Relaxed structures from a DFT study of SiMe4 adsorbed on Si(111), with one CH3 on each top Si atom

They can include metastable forms and reference structures, such as a clean host or a free molecule. Learned potentials proposed many of the starting structures, and made any amorphous part.

A slab (C13H48Si55), relaxed in r2SCAN+rVV10 with the first 27 atoms held:
116
Lattice="11.531 0 0 -5.7655 9.9862 0 0 0 32" pbc="T T F"
H 1.919 1.111 5
H 5.762 1.111 5
H 9.606 1.111 5
H -0.003 4.44 5
H 3.841 4.44 5
H 7.684 4.44 5
H -1.925 7.769 5
H 1.919 7.769 5
H 5.762 7.769 5
Si 1.922 1.11 6.495
Si 5.766 1.11 6.495
Si 9.609 1.11 6.495
Si 0 4.438 6.495
Si 3.844 4.438 6.495
Si 7.687 4.438 6.495
Si -1.922 7.767 6.495
Si 1.922 7.767 6.495
Si 5.766 7.767 6.495
Si 0 0 7.28
Si 3.844 0 7.28
Si 7.687 0 7.28
Si -1.922 3.329 7.28
Si 1.922 3.329 7.28
Si 5.766 3.329 7.28
Si -3.844 6.657 7.28
Si 0 6.657 7.28
Si 3.844 6.657 7.28
Si 0 0 9.629
Si 3.844 -0.001 9.628
Si 7.688 0.001 9.629
Si -1.922 3.329 9.629
Si 1.922 3.329 9.629
Si 5.766 3.329 9.629
Si -3.843 6.658 9.627
Si 0 6.658 9.629
Si 3.844 6.658 9.629
Si 0 2.22 10.413
Si 3.845 2.218 10.412
Si 7.688 2.219 10.416
Si -1.921 5.549 10.414
Si 1.923 5.549 10.412
Si 5.767 5.548 10.412
Si -3.843 8.876 10.413
Si 0.001 8.877 10.416
Si 3.844 8.877 10.416
Si 0 2.218 12.762
Si 3.846 2.217 12.761
Si 7.689 2.218 12.767
Si -1.922 5.548 12.763
Si 1.923 5.549 12.761
Si 5.77 5.549 12.761
Si -3.843 8.873 12.763
Si 0.001 8.876 12.766
Si 3.844 8.876 12.767
Si 1.923 1.107 13.547
Si 0.001 4.438 13.549
Si 3.848 4.438 13.543
Si 5.767 1.109 13.557
Si 9.611 1.109 13.559
Si 7.69 4.437 13.556
Si -1.921 7.767 13.556
Si 1.923 7.766 13.558
Si 5.766 7.765 13.556
C 3.856 4.429 15.446
C 1.913 1.111 15.451
C 5.766 1.111 15.464
C 9.617 1.111 15.465
C 0.011 4.448 15.454
C 7.698 4.441 15.463
C -1.924 7.772 15.463
C 1.924 7.765 15.465
C 5.767 7.76 15.463
H 0.903 0.959 15.836
H 2.277 2.064 15.837
H 4.507 3.641 15.828
H 0.651 3.654 15.841
H 2.852 4.25 15.836
H 0.387 5.398 15.835
H 4.208 5.38 15.849
H 8.111 5.375 15.848
H 6.369 6.936 15.85
H 2.549 0.321 15.855
H 6.371 0.292 15.856
H 10.218 0.288 15.857
H 4.753 0.995 15.854
H 8.604 1.004 15.859
H 6.17 2.046 15.856
H 10.031 2.043 15.855
H 8.304 3.621 15.851
H -0.992 4.297 15.858
H 6.688 4.331 15.86
H 2.528 6.945 15.856
H -1.321 6.953 15.858
H 4.754 7.648 15.853
H -2.938 7.661 15.851
H 0.912 7.652 15.858
H -1.515 8.707 15.851
H 2.333 8.699 15.855
H 6.177 8.691 15.857
H 3.612 2.446 17.718
H 1.943 5.16 17.765
H 0.494 2.405 17.869
C 3.642 2.509 18.808
C 2.043 5.13 18.852
C 0.583 2.44 18.957
H 4.557 3.041 19.081
H 2.945 5.689 19.115
H 3.724 1.489 19.193
H 0.599 1.409 19.319
H -0.321 2.915 19.347
H 1.187 5.663 19.274
Si 2.122 3.369 19.488
C 2.217 3.396 21.358
H 3.105 3.933 21.702
H 2.265 2.384 21.768
H 1.345 3.888 21.794

A slab (C13H48Si55), relaxed in r2SCAN+rVV10 with the first 27 atoms held:
116
Lattice="11.531 0 0 -5.7655 9.9862 0 0 0 32" pbc="T T F"
H 1.919 1.111 5
H 5.762 1.111 5
H 9.606 1.111 5
H -0.003 4.44 5
H 3.841 4.44 5
H 7.684 4.44 5
H -1.925 7.769 5
H 1.919 7.769 5
H 5.762 7.769 5
Si 1.922 1.11 6.495
Si 5.766 1.11 6.495
Si 9.609 1.11 6.495
Si 0 4.438 6.495
Si 3.844 4.438 6.495
Si 7.687 4.438 6.495
Si -1.922 7.767 6.495
Si 1.922 7.767 6.495
Si 5.766 7.767 6.495
Si 0 0 7.28
Si 3.844 0 7.28
Si 7.687 0 7.28
Si -1.922 3.329 7.28
Si 1.922 3.329 7.28
Si 5.766 3.329 7.28
Si -3.844 6.657 7.28
Si 0 6.657 7.28
Si 3.844 6.657 7.28
Si 0 0.001 9.629
Si 7.687 0 9.63
Si -1.922 3.329 9.63
Si 1.921 3.329 9.629
Si 5.765 3.329 9.629
Si -3.843 6.658 9.628
Si -0.002 6.659 9.628
Si 3.843 6.658 9.629
Si -1.923 9.985 9.628
Si 0 2.219 10.415
Si 3.843 2.217 10.411
Si 7.687 2.219 10.416
Si -1.921 5.548 10.416
Si 1.92 5.549 10.411
Si 5.768 5.549 10.411
Si -3.844 8.876 10.416
Si 0 8.877 10.416
Si 3.844 8.877 10.415
Si 0 2.219 12.766
Si 3.843 2.214 12.759
Si 7.687 2.219 12.766
Si -1.921 5.548 12.767
Si 1.918 5.55 12.759
Si 5.769 5.549 12.759
Si -3.845 8.874 12.767
Si -0.002 8.877 12.767
Si 3.843 8.876 12.766
Si 3.844 4.438 13.53
Si 1.921 1.107 13.556
Si 5.765 1.111 13.558
Si 9.609 1.109 13.557
Si 0.002 4.437 13.558
Si 7.689 4.438 13.556
Si -1.922 7.766 13.559
Si 1.921 7.768 13.555
Si 5.765 7.765 13.558
C 3.847 4.438 15.431
C 1.921 1.109 15.462
C 5.759 1.116 15.465
C 9.611 1.11 15.463
C 0.01 4.443 15.464
C 7.692 4.439 15.463
C -1.92 7.768 15.465
C 1.924 7.771 15.461
C 5.767 7.758 15.465
H 4.522 3.675 15.82
H 2.848 4.235 15.822
H 4.17 5.405 15.82
H 2.322 8.711 15.849
H 2.535 0.297 15.856
H 6.362 0.296 15.86
H 10.213 0.287 15.854
H 0.909 0.985 15.852
H 4.745 1.005 15.853
H 8.598 1.002 15.855
H 2.317 2.047 15.852
H 10.024 2.043 15.852
H 6.167 2.05 15.855
H 0.618 3.626 15.857
H 8.304 3.623 15.852
H -1.001 4.33 15.86
H 6.681 4.315 15.855
H 0.417 5.38 15.85
H 8.091 5.376 15.855
H 6.372 6.936 15.852
H -1.312 6.95 15.856
H 2.541 6.961 15.852
H 0.915 7.644 15.858
H 4.755 7.643 15.859
H -2.932 7.652 15.857
H -1.514 8.704 15.854
H 6.176 8.69 15.859
H 3.791 2.634 17.815
H 5.418 5.311 17.83
H 2.278 5.393 17.781
C 3.767 2.681 18.906
C 5.362 5.299 18.92
C 2.297 5.372 18.873
H 2.863 2.163 19.238
H 1.37 4.901 19.209
H 2.287 6.409 19.221
H 4.626 2.118 19.278
H 6.255 4.788 19.29
H 5.408 6.336 19.263
Si 3.799 4.453 19.515
C 3.768 4.461 21.388
H 4.63 3.933 21.802
H 2.868 3.975 21.772
H 3.786 5.48 21.781

A slab (C13H48Si55), relaxed in r2SCAN+rVV10 with the first 27 atoms held:
116
Lattice="11.531 0 0 -5.7655 9.9862 0 0 0 32" pbc="T T F"
H 1.919 1.111 5
H 5.762 1.111 5
H 9.606 1.111 5
H -0.003 4.44 5
H 3.841 4.44 5
H 7.684 4.44 5
H -1.925 7.769 5
H 1.919 7.769 5
H 5.762 7.769 5
Si 1.922 1.11 6.495
Si 5.766 1.11 6.495
Si 9.609 1.11 6.495
Si 0 4.438 6.495
Si 3.844 4.438 6.495
Si 7.687 4.438 6.495
Si -1.922 7.767 6.495
Si 1.922 7.767 6.495
Si 5.766 7.767 6.495
Si 0 0 7.28
Si 3.844 0 7.28
Si 7.687 0 7.28
Si -1.922 3.329 7.28
Si 1.922 3.329 7.28
Si 5.766 3.329 7.28
Si -3.844 6.657 7.28
Si 0 6.657 7.28
Si 3.844 6.657 7.28
Si 0 0.001 9.629
Si 3.845 0.001 9.628
Si 7.686 0.002 9.628
Si -1.922 3.329 9.629
Si 1.922 3.329 9.629
Si 5.765 3.328 9.628
Si -3.844 6.657 9.629
Si 0 6.658 9.629
Si 3.843 6.658 9.629
Si 0.001 2.22 10.415
Si 3.844 2.219 10.416
Si 7.688 2.22 10.416
Si -1.921 5.547 10.415
Si 1.922 5.548 10.416
Si 5.766 5.546 10.411
Si -3.841 8.877 10.411
Si 0.002 8.877 10.415
Si 3.843 8.878 10.411
Si 0.001 2.219 12.765
Si 3.844 2.217 12.766
Si 7.686 2.22 12.766
Si -1.921 5.546 12.765
Si 1.923 5.548 12.766
Si 5.765 5.543 12.759
Si -3.839 8.877 12.759
Si 0.003 8.877 12.766
Si 3.841 8.879 12.759
Si 5.766 7.766 13.532
Si 1.922 1.107 13.557
Si 5.767 1.109 13.558
Si 9.609 1.111 13.554
Si 0.001 4.438 13.557
Si 3.844 4.436 13.556
Si 7.688 4.439 13.559
Si -1.918 7.766 13.552
Si 1.926 7.766 13.558
C 5.767 7.769 15.434
C 1.926 1.102 15.464
C 5.769 1.109 15.464
C 9.614 1.114 15.46
C 0.002 4.439 15.463
C 3.845 4.438 15.462
C 7.682 4.444 15.465
C -1.915 7.76 15.457
C 1.935 7.772 15.465
H 10.234 0.305 15.849
H 10.011 2.054 15.848
H -1.291 6.953 15.845
H 6.432 6.996 15.824
H -2.924 7.618 15.847
H 4.766 7.581 15.826
H 6.106 8.731 15.821
H 2.535 0.283 15.851
H 6.378 0.291 15.854
H 0.915 0.983 15.86
H 4.757 0.991 15.857
H 8.606 0.985 15.858
H 2.332 2.036 15.857
H 6.174 2.044 15.855
H 0.603 3.616 15.854
H 4.458 3.625 15.856
H 8.283 3.623 15.86
H -1.011 4.331 15.854
H 2.833 4.316 15.853
H 6.668 4.332 15.854
H 0.416 5.371 15.852
H 4.244 5.376 15.851
H 8.09 5.377 15.858
H 2.537 6.949 15.856
H 0.924 7.665 15.862
H -1.532 8.702 15.856
H 2.351 8.704 15.852
H -4.027 8.609 17.724
H 5.685 6.025 17.864
H 4.385 8.856 17.856
C -4.001 8.581 18.815
C 4.48 8.878 18.944
C 5.745 6.091 18.953
H -3.131 7.988 19.107
H -3.837 9.604 19.165
H 4.572 9.924 19.245
H 6.585 5.471 19.275
H 4.833 5.648 19.361
H 3.547 8.494 19.363
Si 5.948 7.866 19.52
C 6.037 7.911 21.39
H 6.892 7.34 21.76
H 5.137 7.487 21.841
H 6.139 8.934 21.757

A slab (C13H48Si55), relaxed in r2SCAN+rVV10 with the first 27 atoms held:
116
Lattice="11.531 0 0 -5.7655 9.9862 0 0 0 32" pbc="T T F"
H 1.919 1.111 5
H 5.762 1.111 5
H 9.606 1.111 5
H -0.003 4.44 5
H 3.841 4.44 5
H 7.684 4.44 5
H -1.925 7.769 5
H 1.919 7.769 5
H 5.762 7.769 5
Si 1.922 1.11 6.495
Si 5.766 1.11 6.495
Si 9.609 1.11 6.495
Si 0 4.438 6.495
Si 3.844 4.438 6.495
Si 7.687 4.438 6.495
Si -1.922 7.767 6.495
Si 1.922 7.767 6.495
Si 5.766 7.767 6.495
Si 0 0 7.28
Si 3.844 0 7.28
Si 7.687 0 7.28
Si -1.922 3.329 7.28
Si 1.922 3.329 7.28
Si 5.766 3.329 7.28
Si -3.844 6.657 7.28
Si 0 6.657 7.28
Si 3.844 6.657 7.28
Si 0 0 9.629
Si 7.687 -0.001 9.629
Si -1.922 3.329 9.629
Si 1.922 3.328 9.629
Si 5.766 3.328 9.628
Si -3.843 6.658 9.628
Si 0 6.658 9.629
Si 3.843 6.657 9.628
Si -1.921 9.985 9.629
Si 0.001 2.219 10.415
Si 3.844 2.218 10.413
Si 7.688 2.218 10.413
Si -1.92 5.548 10.413
Si 1.922 5.547 10.414
Si 5.766 5.547 10.411
Si -3.843 8.876 10.414
Si 0.001 8.876 10.417
Si 3.843 8.876 10.414
Si 0.001 2.217 12.765
Si 3.844 2.216 12.763
Si 7.688 2.215 12.763
Si -1.919 5.547 12.762
Si 1.922 5.547 12.764
Si 5.766 5.546 12.759
Si -3.842 8.875 12.764
Si 0.001 8.874 12.769
Si 3.843 8.875 12.764
Si 3.845 4.435 13.549
Si 7.69 4.436 13.546
Si 1.923 1.108 13.556
Si 5.767 1.108 13.558
Si 9.611 1.107 13.556
Si 0.001 4.436 13.556
Si -1.922 7.765 13.558
Si 1.924 7.764 13.559
Si 5.766 7.765 13.55
C 1.926 1.109 15.462
C 5.772 1.115 15.464
C 9.612 1.107 15.462
C 0.002 4.438 15.462
C 3.855 4.434 15.455
C 7.69 4.446 15.451
C -1.925 7.766 15.465
C 1.93 7.76 15.466
C 5.763 7.759 15.457
H 4.443 3.598 15.838
H 6.673 4.369 15.838
H 4.292 5.357 15.84
H 8.126 5.37 15.833
H 6.349 6.923 15.841
H 4.747 7.665 15.844
H 2.536 0.293 15.853
H 6.376 0.294 15.856
H 10.222 0.29 15.852
H 0.914 0.99 15.854
H 4.761 1.006 15.861
H 8.601 0.987 15.854
H 2.328 2.046 15.851
H 6.186 2.048 15.851
H 10.015 2.043 15.852
H 0.613 3.622 15.852
H 8.267 3.611 15.854
H -1.01 4.319 15.854
H 2.845 4.347 15.858
H 0.405 5.375 15.851
H -1.323 6.945 15.859
H 2.534 6.937 15.854
H 0.919 7.647 15.86
H -2.939 7.655 15.855
H -1.516 8.699 15.855
H 2.341 8.691 15.859
H 6.191 8.68 15.857
H 5.739 3.708 17.865
H 7.382 6.368 17.883
H 4.277 6.455 17.931
C 5.771 3.722 18.957
C 7.373 6.332 18.974
C 4.315 6.413 19.022
H 4.886 3.192 19.318
H 6.65 3.152 19.267
H -3.253 5.809 19.293
H -4.094 7.36 19.339
H 3.394 5.936 19.366
H 4.315 7.442 19.391
Si 5.83 5.478 19.607
C 5.86 5.445 21.48
H 6.733 4.903 21.852
H 4.971 4.955 21.883
H 5.898 6.455 21.894
